Relaxed structures from a DFT study of interstitial C near the interface of SiO2 on the polar faces of 4H-SiC

They can include metastable forms and reference structures, such as a clean host or a free molecule. Learned potentials proposed many of the starting structures, and made any amorphous part.

A periodic cell (C92H8O63Si120, charge +2), relaxed in r2SCAN:
283
Lattice="11.0972 0 0 -0.4268 11.089 0 -0.8096 0.6209 25.9901" pbc="T T T"
C 4.045 4.635 0.48
C 4.917 1.624 0.635
C 3.148 7.605 0.633
C 7.943 1.031 0.732
C 6.148 6.857 0.694
C 8.26 9.024 0.693
C 2.303 10.543 0.746
C 10.837 0.106 0.751
C 1.875 2.358 0.778
C 9.998 3.047 0.758
C 7.014 3.875 0.768
C 0.984 5.328 0.768
C 9.163 6.055 0.794
C 0.169 8.282 0.798
C 5.285 9.806 0.769
Si 3.617 2.893 1.217
Si 2.776 5.847 1.21
Si 6.571 2.164 1.342
Si 5.723 5.126 1.279
Si 7.831 7.33 1.349
Si 4.862 8.079 1.324
Si 1.882 8.811 1.342
Si 7.012 10.314 1.263
Si 4.016 11.035 1.348
Si 1.445 0.639 1.382
Si 0.587 3.547 1.393
Si 8.714 4.306 1.381
Si -0.244 6.59 1.438
Si 9.964 9.498 1.368
Si 9.617 1.354 1.483
C 2.752 5.838 3.143
C 6.582 2.143 3.229
C 3.611 2.893 3.155
C 5.717 5.104 3.186
C 7.865 7.314 3.228
C 4.868 8.067 3.211
C 1.893 8.798 3.23
C 7.021 10.306 3.184
C 4.022 11.028 3.232
C 1.456 0.656 3.261
C 9.591 1.385 3.32
C 0.606 3.608 3.257
C 8.723 4.35 3.252
C -0.239 6.569 3.286
C 9.988 9.517 3.252
Si 3.174 1.173 3.849
Si 5.297 3.382 3.837
Si 2.336 4.119 3.822
Si 7.425 5.59 3.848
Si 4.448 6.34 3.83
Si 6.578 8.57 3.833
Si 6.156 0.423 3.856
Si 0.197 1.885 3.916
Si 8.284 2.626 3.883
Si 10.428 4.842 3.89
Si 1.488 7.07 3.854
Si 9.568 7.805 3.89
Si 3.595 9.303 3.862
Si 0.605 10.019 3.882
Si 8.712 10.747 3.892
C 6.16 0.411 5.749
C 5.304 3.376 5.739
C 2.334 4.118 5.732
C 7.433 5.591 5.74
C 4.448 6.339 5.73
C 1.483 7.068 5.746
C 6.581 8.561 5.732
C 3.175 1.167 5.754
C 0.192 1.893 5.79
C 8.287 2.627 5.765
C 10.433 4.845 5.766
C 9.575 7.804 5.77
C 3.598 9.298 5.756
C 0.612 10.023 5.774
C 8.715 10.751 5.774
Si 1.475 0.662 6.402
Si 9.57 1.391 6.386
Si 6.577 2.131 6.376
Si 3.606 2.884 6.385
Si 0.631 3.623 6.382
Si 8.719 4.355 6.372
Si 5.724 5.103 6.362
Si 2.756 5.836 6.382
Si -0.225 6.574 6.374
Si 7.856 7.322 6.364
Si 4.877 8.062 6.373
Si 1.9 8.792 6.391
Si 10.002 9.527 6.402
Si 7.007 10.273 6.395
Si 4.029 11.02 6.389
C 8.722 4.356 8.249
C 5.719 5.11 8.244
C -0.221 6.58 8.248
C 7.853 7.331 8.239
C 1.471 0.669 8.291
C 9.569 1.39 8.259
C 6.573 2.124 8.259
C 3.606 2.884 8.284
C 0.636 3.627 8.26
C 2.752 5.84 8.279
C 4.879 8.063 8.266
C 1.899 8.795 8.28
C 10.003 9.535 8.284
C 7.006 10.278 8.286
C 4.027 11.019 8.286
Si 6.987 3.852 8.844
Si 9.157 6.111 8.834
Si 7.869 0.914 8.923
Si 4.877 1.647 8.945
Si 1.905 2.397 8.93
Si 10.033 3.103 8.859
Si 4.029 4.604 8.923
Si 1.048 5.343 8.918
Si 6.159 6.828 8.896
Si 3.184 7.563 8.922
Si 0.193 8.297 8.91
Si 8.291 9.042 8.912
Si 5.303 9.78 8.928
Si 2.326 10.519 8.921
Si -0.669 11.263 8.917
C 10.044 3.093 10.72
C 6.975 3.847 10.692
C 9.154 6.121 10.681
C 7.871 0.922 10.831
C 1.9 2.41 10.832
C 4.031 4.609 10.825
C 1.044 5.343 10.824
C 6.158 6.83 10.79
C 3.186 7.57 10.824
C 0.186 8.296 10.797
C 8.288 9.044 10.803
C 5.302 9.784 10.829
C 2.319 10.524 10.807
C -0.676 11.276 10.805
C 4.873 1.65 10.869
Si 8.716 4.361 11.117
Si 1.462 0.679 11.425
Si 5.76 5.097 11.405
Si -0.269 6.564 11.416
Si 7.87 7.303 11.407
Si 1.887 8.803 11.436
Si 10.002 9.546 11.416
Si 9.576 1.428 11.476
Si 6.595 2.166 11.469
Si 3.592 2.904 11.514
Si 0.593 3.625 11.473
Si 2.755 5.849 11.466
Si 4.891 8.065 11.48
Si 7.01 10.282 11.457
Si 4.011 11.001 11.494
C 8.739 4.33 12.839
C 1.473 0.676 13.276
C 5.814 5.077 13.278
C -0.29 6.532 13.312
C 7.898 7.266 13.297
C 1.874 8.796 13.305
C 10.012 9.556 13.28
C 7.018 10.276 13.337
C 9.58 1.45 13.445
C 6.615 2.174 13.396
C 0.561 3.624 13.413
C 2.782 5.861 13.361
C 4.916 8.055 13.414
C 4.014 10.978 13.406
C 3.581 2.919 13.465
Si 7.631 5.437 13.823
Si 8.347 2.879 13.91
Si 10.189 4.794 13.876
Si 4.55 6.301 13.941
Si 1.415 7.074 13.917
Si 9.589 7.816 13.875
Si 0.612 10.047 13.909
Si 6.162 0.423 13.983
Si 3.158 1.148 13.982
Si 0.222 1.875 14.018
Si 5.341 3.414 13.985
Si 2.244 4.198 14.045
Si 6.656 8.527 13.988
Si 8.722 10.776 13.957
Si 3.55 9.217 14.057
C 8.71 4.411 15.167
H 1.252 7.148 15.361
O 9.532 7.949 15.501
O 0.666 10.217 15.549
O 6.049 0.407 15.59
O 2.955 1.027 15.608
O 5.505 3.631 15.609
O 1.994 4.491 15.644
O 4.795 6.169 15.562
O 6.985 8.562 15.613
O 8.727 10.519 15.582
O 0.434 1.666 15.669
O 3.325 8.944 15.666
Si 1.53 0.547 16.249
Si 8.48 9.01 16.164
H 8.688 4.453 16.253
Si 5.181 4.922 16.544
H 10.42 1.766 17.14
Si 2.387 5.142 17.085
O 2.431 6.757 17.09
Si 3.079 8.248 17.135
Si 6.229 0.721 17.155
O 7.454 1.762 17.292
O 3.865 4.582 17.412
O 4.893 1.427 17.747
O 6.273 5.292 17.663
O 8.75 8.962 17.727
O 4.543 8.17 17.8
O 1.216 11.504 17.844
O 6.096 10.381 17.869
O 10.005 1.495 17.969
O 2.091 9.112 18.078
O 1.452 4.548 18.253
Si 8.597 2.139 18.375
O 8.716 3.763 18.473
O 8.945 6.471 18.673
Si 5.581 9.054 18.656
Si 8.392 7.972 18.954
Si 1.474 10.325 18.96
Si 4.561 2.205 19.134
O 6.78 8.054 19.071
O 2.996 2.584 19.217
Si 5.89 5.034 19.265
O 5.492 3.477 19.392
Si 8.709 5.06 19.449
Si 1.876 3.679 19.568
O 0.061 10.009 19.663
O 8.133 1.459 19.772
H 4.846 5.929 19.751
O 4.851 9.559 19.991
O 0.538 2.945 20.109
O 7.247 5.209 20.133
O 2.498 10.67 20.186
O 4.961 1.17 20.301
O 9.066 8.55 20.292
O 9.824 4.842 20.589
O 2.44 4.689 20.733
Si 4.053 10.77 20.678
Si 10.083 9.684 20.822
Si -0.481 3.571 21.212
Si 8.667 1.169 21.264
O 9.225 10.968 21.303
O 9.557 2.46 21.699
O 1.018 6.71 21.703
Si 1.696 5.268 22.052
O -0.239 9.039 22.104
O 7.359 0.95 22.222
O 4.513 10.68 22.234
O 0.485 4.202 22.363
Si 0.169 7.622 22.724
Si 5.621 11.542 23.057
O 9.908 6.793 23.152
O 2.711 5.598 23.28
O 5.234 1.602 23.827
O 8.703 4.437 24.061
O 1.088 7.809 24.074
O 4.019 3.686 24.214
O 9.731 2.03 24.303
O 5.124 5.959 24.327
O 3.9 8.123 24.279
O 6.661 8.247 24.275
O 2.318 10.042 24.315
O 8.694 10.368 24.331
O 6.141 10.664 24.308
O -0.022 11.24 24.323
O 2.631 1.523 24.351
Si 9.442 5.865 24.371
Si 3.673 5.194 24.523
Si 4.059 2.192 24.732
O 0.807 4.88 24.752
Si 5.312 7.496 24.81
Si 2.398 8.497 24.759
Si 7.293 9.677 24.822
Si 1.48 11.28 24.884
Si 9.614 11.624 24.868
Si 8.747 3.102 25.02
O 7.412 2.122 25.331
C -0.007 5.554 25.351
O 8.509 6.77 25.352
H 0.993 2.944 25.676
H 6.233 4.482 25.664
H -0.658 8.854 25.693
H 4.446 10.434 25.666

A periodic cell (C92H8O63Si120, charge +2), relaxed in r2SCAN:
283
Lattice="11.0972 0 0 -0.4268 11.089 0 -0.8096 0.6209 25.9901" pbc="T T T"
C 4.057 4.64 0.509
C 4.939 1.643 0.649
C 3.168 7.622 0.625
C 10.863 0.123 0.747
C 7.965 1.042 0.714
C 10.019 3.067 0.696
C 6.183 6.857 0.689
C 8.298 9.043 0.684
C 1.894 2.411 0.757
C 7.054 3.906 0.768
C 5.312 9.819 0.769
C 2.332 10.571 0.754
C 0.943 5.43 0.883
C 9.339 6.042 0.862
C 0.197 8.312 0.866
Si 2.788 5.872 1.222
Si 6.608 2.183 1.346
Si 3.64 2.901 1.254
Si 5.754 5.135 1.307
Si 7.902 7.326 1.286
Si 4.898 8.089 1.333
Si 7.04 10.322 1.27
Si 1.47 0.67 1.384
Si 0.596 3.56 1.404
Si 8.762 4.308 1.393
Si 1.917 8.84 1.371
Si 9.991 9.528 1.399
Si 4.049 11.049 1.37
Si 9.639 1.371 1.467
Si -0.204 6.686 1.65
C 2.772 5.858 3.147
C 6.609 2.159 3.226
C 3.631 2.908 3.166
C 5.743 5.118 3.193
C 7.916 7.312 3.19
C 4.895 8.077 3.209
C 1.926 8.819 3.249
C 7.049 10.32 3.18
C 4.049 11.045 3.24
C 1.48 0.682 3.256
C 9.614 1.408 3.302
C 0.622 3.632 3.257
C 8.755 4.36 3.257
C 10.01 9.542 3.27
C -0.209 6.613 3.424
Si 2.358 4.137 3.839
Si 4.473 6.351 3.843
Si 6.614 8.573 3.823
Si 6.184 0.437 3.865
Si 3.198 1.186 3.868
Si 0.217 1.902 3.925
Si 8.309 2.64 3.895
Si 5.325 3.393 3.852
Si 10.448 4.856 3.934
Si 7.456 5.601 3.854
Si 1.532 7.098 3.914
Si 9.58 7.84 3.943
Si 3.629 9.319 3.881
Si 0.633 10.042 3.899
Si 8.736 10.772 3.902
C 5.324 3.389 5.744
C 2.35 4.135 5.739
C 7.457 5.607 5.741
C 4.468 6.351 5.735
C 6.607 8.57 5.723
C 6.181 0.426 5.751
C 3.194 1.181 5.761
C 0.21 1.91 5.792
C 8.307 2.642 5.768
C 10.452 4.856 5.792
C 1.515 7.087 5.784
C 9.585 7.829 5.802
C 3.623 9.313 5.766
C 0.632 10.04 5.784
C 8.734 10.773 5.776
Si 1.492 0.68 6.416
Si 9.587 1.409 6.399
Si 6.596 2.145 6.388
Si 3.623 2.901 6.398
Si 0.65 3.636 6.402
Si 8.734 4.369 6.391
Si 5.744 5.119 6.373
Si 2.779 5.852 6.407
Si -0.207 6.593 6.397
Si 7.87 7.337 6.384
Si 4.9 8.075 6.382
Si 1.923 8.814 6.415
Si 10.018 9.552 6.422
Si 7.026 10.287 6.399
Si 4.05 11.036 6.402
C 1.485 0.683 8.299
C 9.584 1.403 8.264
C 6.589 2.136 8.264
C 3.621 2.895 8.291
C 0.652 3.637 8.271
C 8.735 4.367 8.259
C 5.736 5.12 8.251
C 2.769 5.849 8.294
C -0.206 6.593 8.263
C 7.866 7.34 8.251
C 4.896 8.073 8.271
C 1.915 8.81 8.294
C 10.018 9.55 8.295
C 7.022 10.288 8.287
C 4.042 11.031 8.292
Si 9.167 6.123 8.846
Si 7.88 0.926 8.926
Si 1.917 2.411 8.94
Si 10.044 3.117 8.867
Si 6.998 3.866 8.854
Si 4.043 4.616 8.934
Si 1.059 5.356 8.929
Si 6.17 6.839 8.906
Si 3.197 7.576 8.931
Si 0.204 8.313 8.92
Si 8.302 9.055 8.918
Si 5.316 9.793 8.931
Si 2.338 10.535 8.93
Si -0.658 11.279 8.925
Si 4.89 1.661 8.95
C 10.053 3.104 10.724
C 6.986 3.855 10.703
C 9.164 6.127 10.691
C 7.881 0.93 10.834
C 1.911 2.418 10.842
C 4.042 4.617 10.837
C 1.054 5.351 10.834
C 6.168 6.836 10.8
C 3.196 7.576 10.833
C 0.195 8.304 10.806
C 8.299 9.052 10.809
C 5.312 9.791 10.832
C 2.327 10.533 10.812
C -0.666 11.284 10.813
C 4.883 1.658 10.875
Si 8.733 4.362 11.123
Si 1.473 0.684 11.425
Si 5.774 5.099 11.41
Si -0.256 6.57 11.417
Si 7.884 7.307 11.408
Si 1.898 8.808 11.433
Si 10.015 9.551 11.415
Si 9.588 1.434 11.468
Si 6.608 2.169 11.466
Si 3.604 2.909 11.511
Si 0.605 3.63 11.471
Si 2.766 5.851 11.469
Si 4.904 8.068 11.478
Si 7.023 10.285 11.451
Si 4.021 11.005 11.485
C 8.736 4.344 12.846
C 1.474 0.684 13.283
C 5.814 5.086 13.293
C -0.287 6.541 13.319
C 7.9 7.277 13.306
C 1.877 8.802 13.307
C 10.014 9.566 13.285
C 7.021 10.282 13.338
C 9.581 1.46 13.445
C 6.617 2.177 13.404
C 0.562 3.631 13.423
C 2.78 5.864 13.375
C 4.917 8.059 13.421
C 4.013 10.984 13.4
C 3.582 2.926 13.473
Si 7.635 5.445 13.82
Si 8.354 2.884 13.902
Si 10.194 4.8 13.871
Si 4.548 6.304 13.937
Si 1.419 7.08 13.912
Si 9.595 7.822 13.871
Si 0.616 10.05 13.901
Si 8.726 10.787 13.944
Si 6.161 0.421 13.96
Si 3.163 1.153 13.969
Si 0.221 1.881 14.007
Si 5.345 3.414 13.977
Si 2.244 4.197 14.048
Si 6.659 8.532 13.978
Si 3.555 9.222 14.04
C 8.719 4.414 15.169
H 1.261 7.156 15.359
O 9.534 7.96 15.506
O 2.961 1.04 15.605
O 5.496 3.62 15.617
O 4.758 6.162 15.576
O 6.979 8.574 15.616
O 0.674 10.216 15.551
O 8.726 10.537 15.583
O 5.586 11.458 15.576
O 0.419 1.666 15.675
O 1.984 4.475 15.673
O 3.329 8.941 15.663
Si 8.477 9.024 16.14
Si 1.533 0.556 16.219
H 8.701 4.457 16.254
Si 5.16 4.91 16.529
Si 6.194 0.702 17.12
H 10.397 1.703 17.114
Si 2.386 5.136 17.095
O 2.412 6.746 17.127
Si 3.069 8.238 17.11
O 7.437 1.729 17.24
O 3.859 4.565 17.439
O 4.883 1.447 17.734
O 6.236 5.282 17.68
O 8.727 8.98 17.718
O 1.647 0.437 17.827
O 4.525 8.143 17.802
O 6.046 10.387 17.891
O 10.004 1.537 17.986
O 2.087 9.108 18.065
Si 8.551 2.108 18.329
O 1.486 4.574 18.342
O 8.637 3.735 18.479
O 8.89 6.457 18.625
Si 5.548 9.043 18.649
Si 8.364 7.973 18.915
Si 1.462 10.331 18.913
Si 4.562 2.18 19.136
O 6.762 8.063 19.084
O 2.987 2.548 19.268
Si 5.804 5.035 19.257
O 5.448 3.473 19.443
Si 8.584 5.066 19.382
Si 1.888 3.644 19.598
O 0.03 10.026 19.598
O 8.069 1.42 19.725
H 4.752 5.92 19.75
O 4.808 9.517 19.997
O 7.165 5.239 20.128
O 0.536 2.935 20.174
O 2.459 10.667 20.171
O 4.96 1.127 20.284
O 9.091 8.488 20.26
O 9.702 4.818 20.559
Si 10.067 9.672 20.748
Si 4.013 10.739 20.661
O 2.378 4.531 20.912
Si -0.637 3.501 21.078
Si 8.574 1.086 21.209
O 9.163 10.918 21.244
O 9.481 2.394 21.644
O 1.162 6.748 21.687
O -0.203 9.077 22.032
Si 1.708 5.303 22.124
O 7.295 0.893 22.189
O 4.439 10.654 22.227
O 0.134 4.369 22.413
Si 0.237 7.689 22.657
O 9.986 6.727 22.874
Si 5.574 11.468 23.054
Si 10.02 5.196 23.341
O 2.479 5.428 23.515
O 8.777 4.271 23.772
O 5.23 1.515 23.88
O 1.106 7.86 24.028
O 4.111 3.678 24.216
O 6.137 10.529 24.233
O 9.797 2.002 24.28
O 5.061 5.973 24.288
O 3.936 8.156 24.266
O 2.36 10.076 24.317
O 8.715 10.362 24.312
O 0.011 11.205 24.326
O 2.625 1.565 24.362
O 6.779 8.137 24.35
Si 3.68 5.147 24.622
O -0.086 5.29 24.676
Si 4.079 2.184 24.763
Si 5.332 7.489 24.82
Si 2.432 8.531 24.762
Si 7.333 9.645 24.824
Si 1.508 11.299 24.904
Si 9.65 11.597 24.88
Si 8.775 3.067 24.964
O 7.443 2.11 25.284
O 9.28 6.406 25.495
H 1.014 3.014 25.653
H 6.273 4.514 25.663
C -0.568 5.965 25.668
H 4.468 10.452 25.667
H -0.651 8.804 25.768

A periodic cell (C92H8O63Si120, charge +2), relaxed in r2SCAN:
283
Lattice="11.0972 0 0 -0.4268 11.089 0 -0.8096 0.6209 25.9901" pbc="T T T"
C 1.882 3.041 0.246
C 4.125 4.735 0.512
C 4.871 1.666 0.622
C 3.151 7.628 0.648
C 10.799 0.122 0.734
C 7.9 1.032 0.749
C 6.168 6.896 0.686
C 8.254 9.042 0.681
C 2.29 10.597 0.726
C 9.951 3.044 0.766
C 7.016 3.901 0.772
C 1.095 5.289 0.83
C 9.212 6.042 0.768
C 0.174 8.295 0.777
C 5.264 9.838 0.767
Si 3.64 3.032 1.156
Si 5.769 5.178 1.307
Si 2.84 5.881 1.307
Si 7.864 7.327 1.322
Si 4.877 8.104 1.336
Si 6.997 10.321 1.277
Si 6.552 2.195 1.355
Si 8.706 4.324 1.39
Si -0.204 6.575 1.38
Si 1.88 8.798 1.356
Si 9.941 9.47 1.37
Si 4.014 11.078 1.362
Si 1.33 0.36 1.485
Si 9.567 1.368 1.505
Si 0.481 3.543 1.493
C 3.578 2.919 3.097
C 6.57 2.163 3.229
C 5.732 5.131 3.197
C 2.787 5.866 3.194
C -0.205 6.567 3.246
C 7.882 7.318 3.207
C 4.877 8.086 3.214
C 1.897 8.815 3.229
C 9.988 9.523 3.242
C 7.018 10.316 3.184
C 4.017 11.049 3.227
C 1.446 0.688 3.254
C 9.579 1.39 3.327
C 0.613 3.59 3.3
C 8.729 4.364 3.253
Si 3.187 1.199 3.845
Si 5.293 3.405 3.833
Si 2.349 4.142 3.848
Si 6.593 8.575 3.839
Si 6.158 0.437 3.867
Si 8.275 2.643 3.9
Si 10.425 4.864 3.903
Si 7.437 5.604 3.865
Si 4.473 6.363 3.87
Si 1.498 7.077 3.874
Si 9.581 7.795 3.88
Si 3.607 9.317 3.875
Si 0.596 9.993 3.908
Si 8.704 10.749 3.906
Si 0.168 1.885 3.957
C 6.161 0.423 5.747
C 3.173 1.185 5.739
C 5.297 3.389 5.729
C 2.337 4.131 5.737
C 7.441 5.601 5.744
C 4.46 6.355 5.749
C 6.591 8.569 5.73
C 0.189 1.899 5.802
C 8.287 2.638 5.767
C 10.44 4.856 5.765
C 1.488 7.082 5.751
C 9.585 7.809 5.756
C 3.604 9.311 5.757
C 0.615 10.039 5.775
C 8.717 10.758 5.774
Si 1.478 0.678 6.419
Si 9.563 1.398 6.405
Si 6.574 2.144 6.385
Si 3.607 2.9 6.4
Si 0.634 3.636 6.399
Si 8.721 4.367 6.387
Si 5.729 5.117 6.377
Si 2.763 5.854 6.4
Si -0.219 6.586 6.388
Si 7.863 7.332 6.373
Si 4.887 8.077 6.391
Si 1.909 8.803 6.406
Si 9.999 9.534 6.411
Si 7.007 10.282 6.406
Si 4.03 11.035 6.398
C 5.727 5.115 8.248
C 7.862 7.339 8.239
C 1.477 0.677 8.293
C 9.572 1.397 8.263
C 6.576 2.134 8.258
C 3.61 2.892 8.286
C 0.641 3.635 8.262
C 8.73 4.363 8.25
C 2.757 5.848 8.284
C -0.215 6.588 8.251
C 4.886 8.074 8.271
C 1.904 8.805 8.282
C 10.009 9.541 8.282
C 7.011 10.287 8.287
C 4.03 11.03 8.284
Si 9.16 6.12 8.842
Si 7.869 0.924 8.93
Si 1.908 2.408 8.94
Si 10.036 3.112 8.867
Si 6.991 3.863 8.853
Si 4.033 4.615 8.932
Si 1.051 5.353 8.928
Si 6.164 6.838 8.903
Si 3.188 7.573 8.932
Si 0.195 8.307 8.917
Si 8.293 9.052 8.917
Si 5.306 9.793 8.936
Si 2.33 10.53 8.93
Si -0.668 11.272 8.922
Si 4.88 1.659 8.953
C 10.05 3.1 10.72
C 6.985 3.852 10.696
C 9.161 6.124 10.684
C 7.877 0.928 10.832
C 1.907 2.415 10.837
C 4.038 4.614 10.83
C 1.051 5.348 10.828
C 6.166 6.835 10.792
C 3.193 7.574 10.828
C 0.193 8.301 10.799
C 8.296 9.05 10.803
C 5.309 9.791 10.831
C 2.326 10.53 10.809
C -0.669 11.28 10.806
C 4.88 1.656 10.871
Si 8.732 4.359 11.122
Si 1.471 0.68 11.427
Si 5.772 5.097 11.407
Si -0.258 6.566 11.416
Si 7.882 7.304 11.407
Si 1.896 8.805 11.436
Si 10.013 9.548 11.415
Si 9.586 1.431 11.472
Si 6.606 2.168 11.469
Si 3.602 2.906 11.515
Si 0.603 3.627 11.475
Si 2.765 5.85 11.471
Si 4.902 8.066 11.48
Si 7.021 10.284 11.456
Si 4.021 11.004 11.493
C 8.74 4.342 12.843
C 1.478 0.681 13.279
C 5.817 5.083 13.282
C -0.284 6.538 13.312
C 7.902 7.274 13.299
C 1.88 8.8 13.307
C 10.018 9.562 13.279
C 7.024 10.281 13.337
C 9.585 1.456 13.444
C 6.62 2.178 13.397
C 0.567 3.63 13.422
C 2.786 5.864 13.37
C 4.921 8.059 13.416
C 4.019 10.984 13.406
C 3.586 2.923 13.469
Si 7.638 5.442 13.818
Si 8.356 2.882 13.903
Si 10.197 4.797 13.872
Si 4.557 6.303 13.939
Si 1.422 7.076 13.914
Si 9.598 7.819 13.867
Si 0.62 10.048 13.904
Si 8.73 10.781 13.949
Si 6.17 0.425 13.972
Si 3.165 1.15 13.977
Si 0.227 1.877 14.012
Si 5.349 3.415 13.979
Si 6.665 8.53 13.982
Si 3.559 9.22 14.047
Si 2.252 4.197 14.051
C 8.72 4.412 15.167
H 1.259 7.15 15.36
O 9.543 7.952 15.496
O 0.675 10.215 15.549
O 6.054 0.403 15.585
O 2.963 1.031 15.609
O 5.514 3.626 15.609
O 4.802 6.17 15.566
O 6.993 8.567 15.614
O 8.736 10.525 15.581
O 0.433 1.663 15.671
O 2.012 4.478 15.665
O 3.339 8.949 15.664
Si 1.537 0.548 16.238
Si 8.491 9.013 16.151
H 8.7 4.452 16.253
Si 5.2 4.921 16.535
Si 6.239 0.711 17.143
H 10.419 1.715 17.119
Si 2.416 5.139 17.096
O 2.448 6.753 17.096
Si 3.091 8.245 17.121
O 7.46 1.758 17.292
O 3.896 4.582 17.428
O 6.297 5.286 17.66
O 8.766 8.955 17.719
O 4.906 1.408 17.759
O 4.551 8.167 17.802
O 1.221 11.503 17.841
O 6.116 10.376 17.868
O 10.018 1.482 17.97
O 2.1 9.103 18.075
O 1.51 4.575 18.314
Si 8.608 2.123 18.365
O 8.734 3.744 18.491
Si 5.601 9.045 18.643
O 8.972 6.456 18.674
Si 8.408 7.957 18.934
Si 1.487 10.322 18.943
Si 4.597 2.196 19.141
O 6.797 8.039 19.062
O 3.035 2.584 19.255
Si 5.912 5.025 19.253
O 5.534 3.463 19.398
Si 8.723 5.049 19.45
Si 1.921 3.679 19.607
O 0.085 10.002 19.678
O 8.143 1.434 19.765
H 4.862 5.908 19.751
O 4.883 9.549 19.991
O 0.574 2.94 20.129
O 7.263 5.21 20.134
O 2.518 10.667 20.17
O 4.993 1.16 20.316
O 9.083 8.527 20.282
O 9.832 4.82 20.605
Si 4.069 10.757 20.658
O 2.474 4.642 20.836
Si 10.094 9.661 20.813
Si 8.672 1.138 21.25
Si -0.477 3.539 21.208
O 9.228 10.936 21.312
O 9.571 2.422 21.699
O 1.053 6.675 21.747
Si 1.673 5.216 22.117
O -0.241 9.006 22.109
O 7.365 0.929 22.223
O 4.503 10.658 22.23
O 0.461 4.155 22.403
Si 0.161 7.59 22.729
Si 5.613 11.527 23.034
O 9.895 6.73 23.096
O 2.514 5.498 23.499
O 5.221 1.591 23.805
O 8.467 4.411 24.036
O 1.052 7.792 24.103
O 4.088 3.719 24.249
Si 9.391 5.744 24.239
O 2.63 1.55 24.336
O 9.68 2.058 24.315
O 5.104 6.003 24.282
O 3.88 8.149 24.289
O 6.684 8.236 24.284
O 2.269 10.042 24.324
O 8.684 10.382 24.317
O 6.123 10.654 24.3
O -0.041 11.302 24.302
Si 3.693 5.216 24.575
Si 4.071 2.207 24.716
O -0.275 4.927 24.704
Si 5.304 7.526 24.807
Si 2.368 8.493 24.767
Si 7.285 9.686 24.814
Si 9.584 11.646 24.835
Si 1.462 11.31 24.85
Si 8.657 3.104 25.016
O 7.361 2.106 25.344
O 8.698 6.716 25.326
H 0.942 2.89 25.478
H 6.228 4.522 25.668
H -0.643 8.883 25.671
H 4.436 10.461 25.663
C 0.446 4.952 25.763
